Relaxed structures from a DFT study of Nb on Pt's site in free-standing monolayer 1T-PtSe2

They can include metastable forms and reference structures, such as a clean host or a free molecule. Learned potentials proposed many of the starting structures, and made any amorphous part.

A slab (NbPt24Se50, charge -1), relaxed in HSE06:
75
Lattice="18.4601 0 0 -9.23 15.9869 0 0 0 19" pbc="T T F"
Se 16.601 1.288 7.875
Se 1.849 1.136 8.333
Se 0.047 4.298 8.347
Se 9.152 13.831 8.346
Se 12.959 1.012 8.426
Se 5.533 1.082 8.373
Se 9.242 1.065 8.393
Se 11.091 4.249 8.388
Se 14.794 4.244 8.358
Se 3.713 4.281 8.373
Se 7.402 4.262 8.393
Se -1.839 7.464 8.373
Se 1.85 7.469 8.386
Se 5.554 7.463 8.385
Se 9.239 7.455 8.388
Se 12.933 7.455 8.384
Se -3.707 10.666 8.369
Se -0.006 10.665 8.391
Se 3.689 10.661 8.406
Se 7.374 10.65 8.395
Se 11.064 10.663 8.377
Se 5.523 13.84 8.437
Se -5.577 13.885 8.364
Se -1.858 13.867 8.383
Se 1.842 13.852 8.417
Nb 18.05 0.248 9.559
Pt -1.797 3.174 9.61
Pt 3.645 0.026 9.657
Pt 7.37 0.005 9.686
Pt 1.863 3.233 9.687
Pt 5.543 3.204 9.685
Pt 9.245 3.192 9.698
Pt 12.953 3.177 9.677
Pt -3.676 6.376 9.67
Pt 0.009 6.405 9.683
Pt 3.702 6.407 9.685
Pt 7.395 6.394 9.692
Pt 11.089 6.388 9.686
Pt -1.86 9.599 9.676
Pt 1.835 9.596 9.699
Pt 5.535 9.59 9.702
Pt 9.23 9.594 9.688
Pt 12.912 9.601 9.677
Pt -3.724 12.807 9.663
Pt -0.019 12.794 9.697
Pt 3.676 12.784 9.73
Pt 7.363 12.769 9.726
Pt 11.028 12.83 9.656
Pt 1.851 15.974 9.716
Pt 5.631 15.984 9.685
Se 14.842 2.129 10.943
Se -1.828 5.268 10.948
Se -7.481 14.987 10.912
Se 3.69 2.139 10.976
Se 7.385 2.132 10.988
Se 11.106 2.131 10.992
Se 5.543 5.337 10.991
Se 9.245 5.329 10.994
Se 12.943 5.315 10.976
Se 1.858 5.361 10.994
Se -3.696 8.517 10.974
Se -0.023 8.535 10.997
Se 3.681 8.53 11.001
Se 7.388 8.526 10.996
Se 11.08 8.526 10.984
Se -5.573 11.749 10.957
Se -1.884 11.731 10.977
Se 1.814 11.72 11.014
Se 5.518 11.703 11.027
Se 9.238 11.724 10.99
Se -3.73 14.931 10.97
Se -0.02 14.921 11.003
Se 0.029 2.259 11.091
Se 3.593 14.86 11.087
Se 7.327 14.851 11.125

A slab (NbPt24Se50, charge -2, net moment 3 μB), relaxed in r2SCAN+rVV10:
75
Lattice="18.4222 0 0 -9.2111 15.9541 0 0 0 19" pbc="T T F"
Se 1.936 1.116 8.097
Se 16.49 1.117 8.097
Se 9.21 13.72 8.095
Se 5.539 1.072 8.159
Se 9.212 1.073 8.15
Se 12.884 1.072 8.157
Se 0 4.257 8.159
Se 3.699 4.261 8.159
Se 7.373 4.257 8.153
Se 11.05 4.256 8.152
Se 14.726 4.26 8.159
Se -1.844 7.443 8.154
Se 1.847 7.443 8.156
Se 5.536 7.44 8.153
Se 9.211 7.439 8.152
Se 12.888 7.44 8.15
Se -3.687 10.633 8.153
Se 0.001 10.635 8.157
Se 3.688 10.632 8.155
Se 7.37 10.622 8.159
Se 11.053 10.619 8.156
Se -5.523 13.827 8.157
Se -1.841 13.83 8.153
Se 1.842 13.83 8.153
Se 5.526 13.824 8.158
Pt 3.702 -0.001 9.495
Pt 7.373 0 9.48
Pt 11.05 0 9.48
Pt 14.722 -0.001 9.493
Pt -1.85 3.206 9.495
Pt 1.851 3.205 9.493
Pt 5.527 3.191 9.486
Pt 9.212 3.19 9.483
Pt 12.896 3.19 9.484
Pt -3.686 6.384 9.481
Pt 0.001 6.381 9.483
Pt 3.687 6.384 9.483
Pt 7.37 6.381 9.485
Pt 11.054 6.381 9.483
Pt -5.524 9.569 9.48
Pt -1.842 9.572 9.48
Pt 1.843 9.572 9.482
Pt 5.526 9.569 9.483
Pt 9.212 9.572 9.483
Pt -7.359 12.748 9.491
Pt 7.361 12.748 9.495
Pt -3.684 12.763 9.48
Pt 0.001 12.763 9.479
Pt 3.685 12.763 9.481
Nb -9.209 15.952 9.528
Se 3.696 2.134 10.824
Se 7.371 2.121 10.809
Se 11.054 2.122 10.808
Se 14.727 2.132 10.822
Se -1.843 5.34 10.812
Se 1.843 5.338 10.812
Se 5.524 5.32 10.811
Se 9.213 5.317 10.806
Se 12.9 5.32 10.809
Se -3.677 8.512 10.809
Se 0 8.513 10.811
Se 3.679 8.513 10.812
Se 7.366 8.511 10.81
Se 11.058 8.51 10.808
Se -5.508 11.689 10.809
Se -1.838 11.697 10.809
Se 1.84 11.698 10.81
Se 5.508 11.688 10.812
Se 9.215 11.686 10.822
Se -3.664 14.879 10.811
Se 0.001 14.883 10.809
Se 3.666 14.88 10.81
Se 0.002 2.239 10.905
Se -7.27 14.831 10.905
Se 7.271 14.834 10.905

A slab (NbPt24Se50, charge -2, net moment 3 μB), relaxed in r2SCAN+rVV10:
75
Lattice="18.4222 0 0 -9.2111 15.9541 0 0 0 19" pbc="T T F"
Se 16.492 1.115 7.848
Se 1.819 1.117 8.337
Se 9.153 13.821 8.337
Se 12.926 1.026 8.393
Se 5.512 1.074 8.356
Se 9.23 1.062 8.372
Se 7.389 4.249 8.373
Se 11.076 4.242 8.378
Se 14.786 4.247 8.393
Se 0.017 4.269 8.383
Se 3.705 4.266 8.357
Se -1.837 7.449 8.381
Se 1.847 7.437 8.365
Se 5.544 7.436 8.363
Se 9.226 7.431 8.373
Se 12.907 7.43 8.372
Se -3.699 10.641 8.368
Se -0.004 10.639 8.375
Se 3.694 10.637 8.365
Se 7.369 10.613 8.358
Se 11.037 10.644 8.356
Se -5.562 13.847 8.357
Se -1.853 13.838 8.368
Se 1.842 13.821 8.381
Se 5.523 13.806 8.383
Nb 17.968 0.262 9.585
Pt 3.637 0.018 9.671
Pt 7.355 0.003 9.692
Pt -1.784 3.111 9.661
Pt 1.858 3.212 9.71
Pt 5.53 3.19 9.691
Pt 9.23 3.181 9.702
Pt 12.932 3.17 9.698
Pt -3.668 6.377 9.706
Pt 0.006 6.392 9.706
Pt 3.693 6.385 9.691
Pt 7.382 6.374 9.696
Pt 11.071 6.371 9.702
Pt -1.851 9.581 9.696
Pt 1.838 9.575 9.695
Pt 5.528 9.564 9.691
Pt 9.214 9.571 9.691
Pt 12.886 9.584 9.692
Pt 7.358 12.739 9.711
Pt -3.711 12.779 9.678
Pt -0.011 12.767 9.696
Pt 3.679 12.754 9.706
Pt 11.014 12.796 9.671
Pt 1.854 15.942 9.705
Pt 5.625 15.945 9.661
Se 3.693 2.121 11.013
Se 7.371 2.121 11.015
Se 11.079 2.115 11.021
Se 14.808 2.087 10.98
Se 1.856 5.339 11.024
Se 5.533 5.318 11.018
Se 9.225 5.31 11.024
Se 12.919 5.302 11.021
Se -3.681 8.511 11.027
Se -0.013 8.523 11.032
Se 3.678 8.513 11.017
Se 7.372 8.503 11.018
Se 11.06 8.51 11.015
Se -5.551 11.73 11.006
Se -1.866 11.713 11.012
Se 1.824 11.704 11.032
Se 5.515 11.677 11.025
Se 9.221 11.696 11.013
Se -7.464 14.946 10.952
Se -3.723 14.897 11.006
Se 0 14.886 11.026
Se -1.831 5.394 11.068
Se 3.624 14.844 11.068
Se 0.036 2.218 11.152
Se 7.309 14.814 11.152

A slab (NbPt24Se50, charge +1), relaxed in HSE06:
75
Lattice="18.4601 0 0 -9.23 15.9869 0 0 0 19" pbc="T T F"
Se 16.47 1.148 7.921
Se 12.97 1.037 8.245
Se 1.783 1.063 8.235
Se 5.518 1.052 8.25
Se 14.818 4.236 8.245
Se 0.012 4.255 8.248
Se 7.377 4.253 8.229
Se 11.091 4.255 8.225
Se 5.529 7.466 8.229
Se 9.235 7.472 8.229
Se 11.078 10.682 8.249
Se 5.551 13.85 8.248
Se 9.202 13.911 8.234
Se 9.242 1.046 8.252
Se 3.647 4.229 8.259
Se -1.839 7.459 8.26
Se 1.825 7.461 8.259
Se 12.945 7.46 8.252
Se -3.695 10.666 8.261
Se -0.007 10.662 8.268
Se 3.681 10.677 8.259
Se 7.392 10.716 8.259
Se -5.566 13.872 8.255
Se -1.854 13.854 8.261
Se 1.851 13.851 8.26
Pt 3.637 0.011 9.548
Pt 14.834 0.004 9.541
Pt 16.644 3.138 9.541
Pt 5.528 3.193 9.539
Pt 9.232 3.195 9.531
Pt 12.937 3.189 9.529
Pt 3.686 6.385 9.537
Pt 7.384 6.395 9.524
Pt 11.08 6.395 9.531
Pt 5.544 9.603 9.537
Pt 9.23 9.603 9.538
Pt 11.039 12.831 9.548
Pt 7.372 0.001 9.554
Pt 11.1 0 9.552
Nb 18.053 0.232 9.586
Pt 1.833 3.189 9.585
Pt -3.679 6.374 9.552
Pt -0.001 6.385 9.566
Pt -5.545 9.601 9.553
Pt -1.852 9.594 9.563
Pt 1.844 9.593 9.561
Pt -3.713 12.802 9.556
Pt -0.005 12.794 9.563
Pt 3.7 12.796 9.566
Pt 7.385 12.806 9.584
Se 7.38 2.145 10.836
Se 11.089 2.145 10.835
Se -1.838 5.258 10.843
Se 5.541 5.331 10.833
Se 9.228 5.331 10.823
Se 12.917 5.311 10.835
Se 3.708 8.518 10.835
Se 7.384 8.523 10.833
Se 11.063 8.523 10.836
Se -5.573 11.743 10.846
Se -3.726 14.942 10.847
Se 3.757 14.95 10.843
Se -7.481 14.976 10.838
Se 3.687 2.131 10.863
Se 14.773 2.129 10.86
Se 1.856 5.328 10.869
Se -3.7 8.509 10.853
Se -0.002 8.519 10.866
Se -1.861 11.732 10.86
Se 1.852 11.73 10.866
Se 5.545 11.717 10.869
Se 9.228 11.729 10.863
Se 0.011 14.937 10.854
Se -0.003 2.226 11.077
Se 7.299 14.877 11.079

A slab (NbPt24Se50, net moment 1 μB), relaxed in HSE06:
75
Lattice="18.4601 0 0 -9.23 15.9869 0 0 0 19" pbc="T T F"
Se 1.958 1.102 7.943
Se 16.486 1.104 7.941
Se 5.563 1.067 8.067
Se 9.222 1.067 8.081
Se 12.881 1.067 8.067
Se -0.008 4.23 8.116
Se 3.63 4.212 8.112
Se 14.813 4.213 8.112
Se 7.371 4.271 8.076
Se 11.072 4.271 8.076
Se -1.839 7.438 8.099
Se 1.822 7.438 8.098
Se 5.517 7.452 8.083
Se 9.222 7.481 8.087
Se 12.926 7.453 8.084
Se -0.008 10.648 8.093
Se -3.694 10.656 8.088
Se 3.677 10.656 8.087
Se 7.379 10.693 8.095
Se 11.065 10.693 8.095
Se -5.54 13.858 8.084
Se -1.847 13.854 8.092
Se 1.831 13.854 8.092
Se 5.524 13.858 8.083
Se 9.222 13.96 8.131
Pt 3.715 0.004 9.364
Pt 14.729 0.004 9.362
Pt 1.817 3.146 9.434
Pt 16.626 3.147 9.434
Pt 5.531 3.193 9.38
Pt 9.222 3.204 9.376
Pt 12.912 3.193 9.38
Pt -0.008 6.369 9.413
Pt 3.675 6.37 9.389
Pt 7.375 6.404 9.383
Pt 11.068 6.404 9.383
Pt 14.769 6.371 9.39
Pt -1.854 9.579 9.392
Pt 1.838 9.579 9.391
Pt 5.532 9.6 9.381
Pt 9.222 9.62 9.392
Pt 12.911 9.6 9.382
Pt -7.399 12.84 9.398
Pt -3.699 12.788 9.389
Pt -0.008 12.78 9.395
Pt 3.682 12.788 9.388
Pt 7.383 12.84 9.397
Pt -1.846 15.984 9.391
Pt 1.83 15.984 9.391
Nb -0.008 0.441 9.452
Se 3.706 2.11 10.7
Se 7.378 2.141 10.677
Se 11.066 2.141 10.677
Se 14.737 2.11 10.699
Se -1.86 5.291 10.711
Se 1.843 5.291 10.71
Se 5.533 5.326 10.687
Se 9.222 5.338 10.681
Se 12.91 5.326 10.687
Se -3.706 8.509 10.681
Se -0.008 8.51 10.701
Se 3.69 8.509 10.68
Se 7.376 8.538 10.684
Se 11.067 8.538 10.684
Se -5.55 11.728 10.686
Se -1.856 11.71 10.693
Se 1.84 11.71 10.692
Se 5.533 11.727 10.684
Se 9.222 11.763 10.689
Se -3.693 14.918 10.692
Se -0.008 14.911 10.702
Se 3.677 14.918 10.692
Se -7.344 14.961 10.717
Se 7.328 14.961 10.717
Se -0.009 2.343 11.059

A slab (NbPt24Se50, net moment 1 μB), relaxed in HSE06:
75
Lattice="18.4601 0 0 -9.23 15.9869 0 0 0 19" pbc="T T F"
Se 16.516 1.157 7.942
Se 9.253 13.738 7.943
Se 1.751 1.018 8.127
Se 12.988 1.05 8.111
Se 5.502 1.054 8.093
Se 9.238 1.063 8.083
Se 3.659 4.248 8.092
Se -0.011 4.272 8.08
Se 7.362 4.257 8.087
Se 11.066 4.259 8.076
Se 14.744 4.296 8.065
Se -1.854 7.472 8.09
Se 1.84 7.471 8.084
Se 5.535 7.479 8.082
Se 9.216 7.464 8.076
Se 12.916 7.465 8.081
Se 11.086 10.633 8.067
Se -3.693 10.657 8.091
Se 0.003 10.667 8.091
Se 3.7 10.686 8.096
Se 7.397 10.733 8.111
Se -5.543 13.852 8.081
Se -1.846 13.854 8.085
Se 1.869 13.858 8.096
Se 5.562 13.877 8.115
Pt 7.371 0.002 9.38
Pt 11.097 0.008 9.388
Pt 14.817 0.012 9.433
Pt 1.801 3.171 9.393
Pt 5.509 3.187 9.389
Pt 9.217 3.196 9.383
Pt 12.92 3.205 9.379
Pt 16.59 3.227 9.36
Pt -3.699 6.408 9.39
Pt -0.004 6.401 9.386
Pt 3.682 6.393 9.379
Pt 7.371 6.394 9.383
Pt 11.065 6.395 9.376
Pt -5.537 9.591 9.391
Pt -1.843 9.601 9.394
Pt 1.852 9.603 9.389
Pt 5.55 9.616 9.388
Pt 9.229 9.597 9.38
Pt -3.696 12.793 9.387
Pt 0.006 12.8 9.389
Pt 3.709 12.806 9.411
Pt 7.413 12.836 9.433
Pt 11.083 12.765 9.362
Pt -5.59 15.972 9.395
Nb 8.843 15.771 9.451
Se 3.652 2.116 10.685
Se 7.368 2.13 10.683
Se 11.072 2.139 10.686
Se -0.063 2.157 10.712
Se 14.77 2.167 10.698
Se -1.851 5.341 10.69
Se 1.84 5.328 10.682
Se 5.523 5.326 10.683
Se 9.217 5.328 10.681
Se 12.908 5.33 10.677
Se -3.688 8.536 10.702
Se 0.008 8.535 10.691
Se 3.705 8.533 10.679
Se 7.383 8.528 10.686
Se 11.064 8.524 10.677
Se -5.537 11.724 10.691
Se -1.84 11.737 10.691
Se 1.855 11.735 10.699
Se 5.568 11.741 10.709
Se 9.254 11.718 10.699
Se -7.401 14.865 10.713
Se -3.703 14.926 10.683
Se 0.007 14.938 10.679
Se 3.717 14.948 10.709
Se 7.195 14.819 11.058

A slab (NbPt24Se50, charge -1, net moment 2 μB), relaxed in HSE06:
75
Lattice="18.4601 0 0 -9.23 15.9869 0 0 0 19" pbc="T T F"
Se 16.587 1.281 7.88
Se 1.846 1.133 8.329
Se 0.045 4.294 8.344
Se 9.15 13.83 8.343
Se 12.956 1.011 8.423
Se 5.53 1.079 8.367
Se 9.239 1.064 8.388
Se 11.09 4.246 8.387
Se 14.791 4.241 8.358
Se 3.711 4.277 8.367
Se 7.401 4.259 8.389
Se -1.842 7.46 8.367
Se 1.849 7.464 8.378
Se 5.553 7.46 8.378
Se 9.239 7.452 8.384
Se 12.931 7.451 8.381
Se 7.374 10.648 8.388
Se -3.711 10.663 8.363
Se -0.01 10.661 8.381
Se 3.688 10.658 8.395
Se 11.063 10.661 8.373
Se 5.522 13.839 8.428
Se -5.58 13.882 8.359
Se -1.862 13.865 8.375
Se 1.839 13.85 8.408
Nb 18.047 0.247 9.555
Pt -1.8 3.17 9.609
Pt 3.644 0.024 9.653
Pt 7.367 0.002 9.68
Pt 14.864 0 9.671
Pt 1.862 3.231 9.683
Pt 5.541 3.201 9.68
Pt 9.243 3.189 9.695
Pt 12.95 3.174 9.677
Pt -3.678 6.373 9.668
Pt 0.007 6.403 9.676
Pt 3.7 6.404 9.677
Pt 7.394 6.392 9.688
Pt 11.088 6.385 9.685
Pt -1.862 9.596 9.669
Pt 1.833 9.593 9.688
Pt 5.533 9.588 9.694
Pt 9.228 9.592 9.683
Pt 12.91 9.599 9.672
Pt -3.726 12.804 9.656
Pt -0.022 12.791 9.687
Pt 3.674 12.782 9.718
Pt 7.361 12.767 9.72
Pt 11.026 12.828 9.652
Pt 1.847 15.971 9.711
Se 14.839 2.126 10.942
Se -1.828 5.268 10.945
Se -7.483 14.985 10.907
Se 3.688 2.137 10.971
Se 7.383 2.128 10.984
Se 11.103 2.126 10.99
Se 5.54 5.335 10.985
Se 9.242 5.327 10.992
Se 12.942 5.313 10.976
Se 1.857 5.36 10.988
Se -3.697 8.515 10.969
Se -0.024 8.534 10.989
Se 3.679 8.529 10.991
Se 7.385 8.524 10.991
Se 11.079 8.524 10.98
Se -5.574 11.747 10.953
Se -1.885 11.728 10.969
Se 1.813 11.718 11.003
Se 5.514 11.701 11.018
Se 9.235 11.722 10.985
Se -3.732 14.928 10.964
Se -0.022 14.916 10.996
Se 0.028 2.255 11.088
Se 3.591 14.856 11.078
Se 7.323 14.85 11.12

A slab (NbPt24Se50, charge +1), relaxed in rev-vdW-DF2:
75
Lattice="18.5935 0 0 -9.2967 16.1024 0 0 0 19" pbc="T T F"
Se 16.56 1.106 7.847
Se 9.312 13.971 8.084
Se 13.05 1.043 8.174
Se 1.737 1.06 8.203
Se 5.534 1.062 8.186
Se 9.293 1.061 8.178
Se 0.017 4.265 8.168
Se 3.687 4.28 8.189
Se 7.425 4.294 8.171
Se 11.164 4.287 8.163
Se 14.914 4.259 8.168
Se -1.852 7.5 8.185
Se 1.846 7.515 8.187
Se 5.581 7.543 8.171
Se 9.303 7.534 8.171
Se 13.044 7.504 8.191
Se -3.716 10.729 8.187
Se -0.004 10.733 8.192
Se 11.174 10.732 8.163
Se 3.715 10.76 8.188
Se 7.461 10.834 8.202
Se 1.862 13.947 8.187
Se -5.594 13.968 8.166
Se -1.871 13.95 8.183
Se 5.584 13.959 8.169
Pt 3.636 0.001 9.5
Pt 7.411 0 9.499
Pt 11.165 0 9.499
Pt 14.926 -0.001 9.5
Nb 18.084 0.003 9.502
Pt 16.763 3.134 9.47
Pt 1.845 3.205 9.535
Pt 5.561 3.217 9.5
Pt 9.291 3.219 9.49
Pt 13.024 3.207 9.483
Pt -3.698 6.403 9.508
Pt 0.004 6.418 9.509
Pt 3.722 6.444 9.494
Pt 11.16 6.44 9.494
Pt 7.438 6.451 9.49
Pt -5.575 9.659 9.51
Pt -1.859 9.652 9.512
Pt 1.863 9.663 9.509
Pt 5.598 9.699 9.495
Pt 9.301 9.685 9.495
Pt -3.736 12.886 9.501
Pt -0.007 12.883 9.509
Pt 3.726 12.895 9.518
Pt 11.14 12.9 9.468
Pt 7.465 12.967 9.533
Se 3.704 2.135 10.836
Se 14.881 2.142 10.832
Se 7.427 2.152 10.816
Se 11.159 2.154 10.812
Se -1.836 5.268 10.801
Se 13.013 5.341 10.814
Se 1.878 5.371 10.84
Se 5.582 5.373 10.815
Se 9.293 5.369 10.81
Se -3.716 8.559 10.831
Se 0.006 8.57 10.832
Se 3.746 8.599 10.812
Se 7.445 8.603 10.819
Se 11.143 8.588 10.817
Se -5.61 11.824 10.813
Se -1.872 11.81 10.83
Se 1.866 11.816 10.838
Se 5.615 11.843 10.835
Se 9.313 11.838 10.835
Se -7.56 15.045 10.798
Se -3.763 15.042 10.813
Se -0.004 15.042 10.821
Se 3.753 15.059 10.825
Se 0.017 2.134 10.92
Se 7.263 14.996 11.153

A slab (NbPt24Se50, net moment 1 μB), relaxed in rev-vdW-DF2:
75
Lattice="18.5935 0 0 -9.2967 16.1024 0 0 0 19" pbc="T T F"
Se 16.552 1.179 7.914
Se 5.587 7.509 8.239
Se 13.052 1.048 8.264
Se 1.799 1.103 8.275
Se 5.556 1.063 8.284
Se 9.307 1.056 8.285
Se 0.021 4.295 8.255
Se 3.729 4.295 8.25
Se 7.446 4.28 8.26
Se 11.17 4.286 8.257
Se 14.914 4.275 8.263
Se -1.859 7.517 8.275
Se 1.846 7.52 8.27
Se 9.312 7.514 8.26
Se 13.035 7.514 8.284
Se -3.732 10.747 8.283
Se -0.014 10.743 8.28
Se 3.707 10.744 8.271
Se 7.442 10.726 8.251
Se 11.154 10.759 8.284
Se 5.588 13.937 8.257
Se -5.622 13.981 8.286
Se -1.876 13.961 8.284
Se 1.857 13.954 8.276
Se 9.24 13.993 8.275
Pt 3.652 0.019 9.603
Pt 7.423 0.002 9.607
Nb 18.149 0.256 9.601
Pt -1.823 3.161 9.56
Pt 1.868 3.243 9.615
Pt 5.573 3.22 9.59
Pt 9.307 3.214 9.591
Pt 13.037 3.208 9.58
Pt -3.702 6.421 9.599
Pt 0.003 6.436 9.597
Pt 3.724 6.445 9.574
Pt 7.445 6.437 9.574
Pt 11.167 6.435 9.59
Pt -1.87 9.667 9.603
Pt 1.853 9.665 9.596
Pt 5.577 9.655 9.574
Pt 9.295 9.666 9.589
Pt 13.006 9.673 9.606
Pt -3.748 12.899 9.603
Pt -0.01 12.888 9.603
Pt 3.724 12.882 9.598
Pt 7.422 12.864 9.616
Pt 11.106 12.929 9.602
Pt 1.885 16.098 9.6
Pt 5.647 16.1 9.561
Se 14.908 2.128 10.913
Se 3.717 2.157 10.93
Se 7.437 2.156 10.918
Se 11.18 2.15 10.914
Se -1.839 5.297 10.896
Se 13.025 5.346 10.913
Se 1.88 5.39 10.922
Se 5.581 5.375 10.899
Se 9.301 5.365 10.905
Se -3.722 8.574 10.925
Se -0.006 8.585 10.924
Se 3.721 8.586 10.906
Se 7.432 8.582 10.899
Se 11.148 8.583 10.917
Se -5.615 11.831 10.92
Se -1.878 11.819 10.924
Se 1.859 11.815 10.924
Se 5.569 11.779 10.923
Se 9.288 11.805 10.93
Se -3.758 15.049 10.92
Se 0.01 15.038 10.926
Se 3.79 15.046 10.897
Se -7.562 15.1 10.893
Se 0.023 2.263 11.085
Se 7.348 14.951 11.086

A slab (NbPt24Se50, charge -1), relaxed in r2SCAN+rVV10:
75
Lattice="18.4222 0 0 -9.2111 15.9541 0 0 0 19" pbc="T T F"
Se 16.535 1.261 7.868
Se 1.823 1.117 8.298
Se 5.512 1.074 8.325
Se 9.225 1.06 8.342
Se 11.07 4.242 8.335
Se 14.765 4.236 8.317
Se 0.037 4.279 8.297
Se 3.707 4.269 8.313
Se 7.386 4.25 8.336
Se 5.544 7.447 8.322
Se 9.224 7.441 8.333
Se 12.908 7.441 8.337
Se -1.836 7.45 8.324
Se 1.846 7.451 8.324
Se -3.699 10.646 8.324
Se -0.007 10.643 8.338
Se 3.683 10.644 8.343
Se 7.366 10.626 8.333
Se 11.045 10.648 8.333
Se -1.856 13.838 8.336
Se 9.143 13.823 8.309
Se -5.566 13.856 8.323
Se 12.934 1.015 8.37
Se 1.839 13.825 8.356
Se 5.519 13.819 8.37
Pt 3.634 0.024 9.638
Pt 14.84 0.003 9.649
Nb 17.99 0.248 9.579
Pt -1.799 3.156 9.594
Pt -3.667 6.364 9.646
Pt 0.01 6.392 9.649
Pt 3.695 6.392 9.644
Pt -1.855 9.58 9.65
Pt -3.715 12.781 9.642
Pt 11.007 12.806 9.639
Pt 7.353 0.005 9.659
Pt 1.857 3.222 9.657
Pt 5.529 3.195 9.652
Pt 9.226 3.185 9.665
Pt 12.923 3.173 9.651
Pt 7.38 6.381 9.655
Pt 11.067 6.375 9.657
Pt 1.833 9.575 9.662
Pt 5.525 9.571 9.66
Pt 9.211 9.576 9.657
Pt 12.886 9.583 9.653
Pt 7.351 12.744 9.691
Pt -0.016 12.768 9.665
Pt 3.676 12.762 9.685
Pt 1.852 15.943 9.68
Se -1.82 5.261 10.942
Se -7.471 14.958 10.921
Se 3.683 2.136 10.971
Se 7.369 2.129 10.979
Se 11.081 2.125 10.985
Se 14.803 2.119 10.95
Se 1.859 5.347 10.975
Se 5.531 5.326 10.975
Se 9.224 5.317 10.982
Se 12.915 5.304 10.973
Se -3.687 8.5 10.971
Se -0.019 8.517 10.987
Se 3.677 8.512 10.98
Se 7.371 8.508 10.98
Se 11.055 8.508 10.978
Se -5.561 11.725 10.958
Se -1.873 11.708 10.973
Se 1.822 11.703 10.998
Se 5.511 11.679 11.004
Se 9.216 11.699 10.986
Se -3.722 14.902 10.97
Se -0.011 14.891 10.994
Se 0.026 2.249 11.094
Se 3.608 14.838 11.057
Se 7.299 14.819 11.132

A slab (NbPt24Se50, charge -1, net moment 2 μB), relaxed in rev-vdW-DF2:
75
Lattice="18.5935 0 0 -9.2967 16.1024 0 0 0 19" pbc="T T F"
Se 16.648 1.223 7.87
Se 13.061 1.039 8.335
Se 1.8 1.107 8.292
Se 5.548 1.074 8.3
Se 9.31 1.068 8.31
Se 0.026 4.302 8.275
Se 3.734 4.298 8.272
Se 7.451 4.285 8.295
Se 11.173 4.282 8.302
Se 14.911 4.265 8.303
Se -1.856 7.518 8.294
Se 1.857 7.51 8.275
Se 5.598 7.512 8.27
Se 9.314 7.514 8.297
Se 13.031 7.51 8.311
Se -3.735 10.748 8.298
Se -0.011 10.741 8.299
Se 3.722 10.747 8.287
Se 7.444 10.728 8.286
Se 11.149 10.758 8.308
Se -5.623 13.985 8.305
Se -1.88 13.966 8.305
Se 1.855 13.956 8.305
Se 5.585 13.954 8.315
Se 9.236 13.99 8.298
Pt 3.654 0.022 9.622
Pt 7.418 0.004 9.629
Pt 14.992 0.014 9.611
Nb 18.129 0.261 9.602
Pt -1.822 3.156 9.585
Pt 1.868 3.245 9.633
Pt 5.574 3.221 9.617
Pt 9.309 3.213 9.631
Pt 13.039 3.206 9.631
Pt -3.7 6.42 9.623
Pt 0.012 6.45 9.614
Pt 3.728 6.448 9.596
Pt 7.448 6.438 9.611
Pt 11.17 6.434 9.629
Pt -1.871 9.67 9.619
Pt 1.853 9.664 9.612
Pt 5.579 9.659 9.606
Pt 9.297 9.668 9.624
Pt 13.006 9.673 9.628
Pt -3.75 12.9 9.619
Pt -0.015 12.887 9.623
Pt 3.718 12.879 9.626
Pt 11.104 12.932 9.623
Pt 1.875 16.093 9.638
Pt 7.425 12.868 9.654
Se 7.434 2.15 10.946
Se -1.829 5.315 10.917
Se 1.88 5.395 10.937
Se 5.58 5.377 10.93
Se 9.303 5.366 10.946
Se -3.72 8.578 10.943
Se -0.014 8.592 10.95
Se 3.715 8.591 10.924
Se 7.434 8.585 10.936
Se -5.615 11.832 10.938
Se -1.884 11.819 10.944
Se 1.852 11.822 10.949
Se -3.76 15.042 10.948
Se -7.565 15.105 10.908
Se 11.175 2.142 10.957
Se 14.927 2.132 10.952
Se 3.716 2.156 10.95
Se 13.033 5.355 10.953
Se 11.154 8.589 10.95
Se 5.566 11.786 10.952
Se 9.296 11.807 10.963
Se 0.001 15.029 10.954
Se 3.696 14.992 10.974
Se 0.021 2.256 11.098
Se 7.368 14.958 11.13
